Relaxed structures: Pbca HfO2(011) on R-3 CaPdF6(01-12)

1 cell of HfO2(011) on 2 of CaPdF6(01-12), with [100] along [2-1-10]; the film is strained by +1.4% and +0.4% in the plane and −0.5% along its normal. The learned potential PET-MAD placed the film on the substrate, for up to three pairs of terminations. DFT then relaxed up to 6 Å on each side of the interface, with the rest of the substrate held and the rest of the film rigid, and the same atoms of each slab alone.

The interface (10 Ca, 60 F, 32 Hf, 64 O and 10 Pd atoms), relaxed in r2SCAN+rVV10:
176
Lattice="5.058 0 0 0 11.4085 0 0 0 50.4" pbc="T T F"
F 3.435 5.679 6.683
F 3.435 11.383 6.683
F 1.038 0.579 7.7
F 1.858 3.657 7.675
F 1.038 6.283 7.7
F 1.858 9.361 7.675
Pd 2.579 5.327 8.316
Pd 2.579 11.031 8.316
Ca 0.094 2.443 8.443
Ca 0.094 8.148 8.443
F 4.114 4.363 8.927
F 4.114 10.067 8.927
F 3.281 1.287 8.959
F 3.281 6.991 8.959
F 1.732 4.961 10.031
F 1.732 10.665 10.031
F 0.887 2.137 10.473
F 0.887 7.841 10.473
F 4.367 0.155 11.518
F 3.529 2.762 11.469
F 4.367 5.86 11.518
F 3.529 8.467 11.469
Pd 0 1.829 12.141
Ca 2.529 4.681 12.141
Pd 0 7.533 12.141
Ca 2.529 10.385 12.141
F 1.544 0.909 12.801
F 0.689 3.507 12.753
F 1.544 6.614 12.801
F 0.689 9.211 12.753
F 4.203 1.52 13.825
F 4.203 7.224 13.825
F 3.384 4.38 14.219
F 3.384 10.085 14.219
F 0.985 4.991 15.244
F 0.985 10.695 15.244
F 1.84 2.394 15.291
F 1.84 8.098 15.291
Ca 0 1.219 15.904
Pd 2.529 4.071 15.904
Ca 0 6.923 15.904
Pd 2.529 9.776 15.904
F 3.218 0.045 16.516
F 3.218 5.749 16.516
F 4.073 3.152 16.564
F 4.073 8.856 16.564
F 1.674 3.762 17.588
F 1.674 9.467 17.588
F 0.855 0.919 17.982
F 0.855 6.623 17.982
F 3.514 1.529 19.007
F 3.514 7.234 19.007
F 4.369 4.636 19.054
F 4.369 10.34 19.054
Ca 2.52 3.457 19.567
Pd 0.011 0.606 19.659
Pd 0.009 6.307 19.671
Ca 2.567 9.154 19.706
F 0.682 2.302 20.231
F 0.706 7.993 20.233
F 1.596 11.116 20.203
F 1.561 5.378 20.271
F 4.286 0.251 21.383
F 4.292 5.985 21.4
F 3.262 3.439 21.66
F 3.602 8.658 21.848
F 1.18 9.615 22.324
F 1.792 1.121 22.42
F 1.66 6.819 22.568
F 0.796 3.653 22.735
Pd 2.412 2.747 23.19
Pd 2.355 8.457 23.267
Ca 0.012 5.568 23.594
Ca 5.026 11.33 23.572
F 4.05 1.947 23.704
F 3.081 10.09 23.985
F 3.003 4.39 24.05
F 3.59 7.304 24.317
F 0.809 8.304 24.443
F 1.641 1.851 24.748
O 4.264 0.453 25.79
O 0.845 5.891 25.825
Hf 4.981 7.663 26.354
Hf 2.884 1.805 26.504
O 3.761 3.618 26.716
O 1.14 9.347 26.666
O 3.742 9.293 26.735
O 1.31 3.216 26.945
Hf 2.271 5.05 27.139
O 3.212 6.889 27.076
Hf 4.956 10.805 27.391
O 1.683 0.548 27.489
O 0.653 7.433 28.219
Hf 2.428 8.704 28.157
O 4.033 1.371 28.262
Hf 4.984 3.24 28.46
O 1.151 4.944 28.922
O 3.659 4.874 28.885
O 3.684 10.281 29.05
O 1.153 10.188 29.202
Hf 2.361 0.522 29.496
O 1.694 2.466 29.469
Hf 4.875 6.418 29.798
O 3.081 7.545 29.766
O 4.269 3.051 30.513
Hf 2.428 4.147 30.516
Hf 4.884 10.021 30.846
O 0.485 8.088 30.907
O 1.085 0.37 31.158
O 3.639 0.417 31.255
O 1.113 5.687 31.352
O 3.634 5.728 31.462
O 2.995 9.42 31.696
Hf 2.358 7.469 31.758
Hf 4.936 1.927 32.082
O 1.754 3.011 32.062
O 0.482 10.023 32.84
Hf 2.355 11.104 32.821
Hf 4.939 5.563 33.146
O 4.3 3.613 33.206
O 3.664 7.307 33.445
O 3.653 1.207 33.65
O 1.127 7.348 33.553
O 1.132 1.249 33.759
O 1.77 4.941 33.994
Hf 2.408 2.989 34.056
Hf 4.888 8.859 34.382
O 3.012 9.939 34.361
O 4.283 5.544 35.139
Hf 2.409 6.627 35.119
Hf 4.884 1.083 35.443
O 0.468 10.545 35.504
O 1.103 2.828 35.742
O 3.639 2.868 35.851
O 1.113 8.138 35.949
O 3.634 8.179 36.058
O 2.995 0.462 36.292
Hf 2.358 9.92 36.355
Hf 4.936 4.378 36.678
O 1.754 5.462 36.659
O 0.482 1.065 37.436
Hf 2.355 2.146 37.417
Hf 4.939 8.014 37.743
O 4.3 6.064 37.802
O 3.664 9.758 38.041
O 1.127 9.799 38.149
O 3.653 3.658 38.246
O 1.132 3.7 38.355
O 1.75 7.389 38.566
Hf 2.408 5.458 38.665
O 3.021 1.029 38.991
Hf 4.855 11.35 38.982
O 4.186 7.9 39.734
Hf 2.424 9.07 39.669
Hf 4.944 3.567 40.011
O 0.542 1.603 40.056
O 1.073 5.311 40.323
O 3.588 5.158 40.505
O 1.069 10.538 40.58
O 3.609 10.607 40.59
Hf 2.281 0.813 41.053
O 3.288 2.658 41.235
O 1.542 7.995 41.185
Hf 4.835 6.735 41.351
O 0.592 3.523 42.018
Hf 2.344 4.663 42.245
Hf 4.99 10.426 42.345
O 4.023 8.599 42.381
O 0.94 0.854 42.646
O 3.519 0.422 42.789
O 3.535 6.211 42.812
Hf 4.403 2.245 42.911
O 1.077 6.189 42.934
Hf 2.248 7.885 43.007
O 1.239 9.491 43.563
O 3.147 3.539 43.702

The strained slab of Pbca HfO2(011) alone (32 Hf and 64 O atoms), relaxed in r2SCAN+rVV10:
96
Lattice="5.058 0 0 0 11.4085 0 0 0 32" pbc="T T F"
O 4.186 0.479 7.059
O 1.049 5.939 7.189
Hf 0.027 7.539 7.73
Hf 2.931 1.772 7.842
O 1.195 9.232 7.819
O 3.793 9.216 7.939
O 3.816 3.591 7.963
O 1.338 3.167 8.127
Hf 2.344 5 8.416
O 3.321 6.826 8.386
Hf 4.982 10.758 8.512
O 1.678 0.49 8.738
Hf 2.494 8.688 9.397
O 4.036 1.357 9.526
O 0.731 7.429 9.559
Hf 5.046 3.205 9.698
O 3.715 4.818 10.158
O 1.199 4.892 10.177
O 3.739 10.264 10.248
O 1.198 10.11 10.429
Hf 2.381 0.447 10.742
O 1.736 2.413 10.697
O 3.14 7.524 11.018
Hf 4.907 6.362 11.074
O 4.314 2.997 11.762
Hf 2.474 4.083 11.769
Hf 4.919 9.961 12.082
O 0.519 8.034 12.187
O 1.115 0.31 12.396
O 3.674 0.363 12.504
O 1.148 5.633 12.601
O 3.669 5.675 12.71
O 3.03 9.366 12.944
Hf 2.393 7.416 13.007
Hf 4.972 1.873 13.331
O 1.789 2.957 13.311
O 0.517 9.969 14.088
Hf 2.39 11.05 14.069
Hf 4.974 5.509 14.395
O 4.335 3.559 14.455
O 3.699 7.253 14.693
O 1.162 7.295 14.801
O 3.688 1.153 14.899
O 1.167 1.196 15.007
O 1.806 4.887 15.243
Hf 2.443 2.935 15.305
Hf 4.923 8.805 15.63
O 3.047 9.885 15.61
O 4.318 5.49 16.387
Hf 2.444 6.574 16.368
Hf 4.919 1.03 16.691
O 0.503 10.491 16.752
O 1.138 2.774 16.991
O 3.674 2.814 17.1
O 1.148 8.084 17.197
O 3.669 8.125 17.307
O 3.03 0.409 17.541
Hf 2.393 9.867 17.603
Hf 4.972 4.324 17.927
O 1.789 5.408 17.907
O 0.517 1.011 18.684
Hf 2.39 2.092 18.666
Hf 4.974 7.96 18.991
O 4.335 6.01 19.051
O 3.699 9.704 19.29
O 1.162 9.745 19.398
O 3.688 3.604 19.495
O 1.167 3.646 19.604
O 1.785 7.335 19.815
Hf 2.443 5.405 19.914
O 3.056 0.975 20.24
Hf 4.89 11.296 20.231
Hf 2.459 9.016 20.918
O 4.221 7.846 20.983
O 0.578 1.549 21.305
Hf 4.979 3.513 21.26
O 1.108 5.257 21.572
O 3.623 5.104 21.754
O 1.104 10.485 21.829
O 3.644 10.553 21.839
Hf 2.317 0.759 22.302
O 1.577 7.941 22.434
O 3.323 2.605 22.483
Hf 4.87 6.681 22.599
O 0.627 3.47 23.266
Hf 2.38 4.609 23.494
O 4.058 8.545 23.63
Hf 5.025 10.373 23.594
O 0.975 0.8 23.895
O 3.554 0.368 24.038
O 3.57 6.157 24.061
Hf 4.438 2.191 24.159
O 1.112 6.135 24.182
Hf 2.283 7.832 24.255
O 1.274 9.437 24.811
O 3.182 3.485 24.951
